Relaxed structures from a DFT study of gaseous TaOF2; name: difluorooxotantalum

They can include metastable forms and fragments. An ion may have rearranged or come apart. Learned potentials proposed many of the starting structures.

The neutral form of TaOF2 (2 F, 1 O and 1 Ta atoms, doublet), relaxed in ωB97X-D3(BJ):
4
pbc="F F F"
Ta -0.008 0.034 -0.002
O 0.38 -1.627 0.096
F -1.756 0.396 -0.618
F 1.384 1.196 0.524

The cation of TaOF2 (2 F, 1 O and 1 Ta atoms, charge +1, singlet), relaxed in ωB97X-D3(BJ):
4
pbc="F F F"
Ta -0.044 0.323 -0.364
O -0.037 -1.233 -0.969
F -1.448 0.399 0.795
F 1.529 0.511 0.538

The anion of TaOF2 (2 F, 1 O and 1 Ta atoms, charge -1, singlet), relaxed in ωB97X-D3(BJ):
4
pbc="F F F"
Ta -0.021 -0.041 -0.009
O 0.75 1.48 0.32
F 1.178 -1.391 -0.672
F -1.907 -0.048 0.362
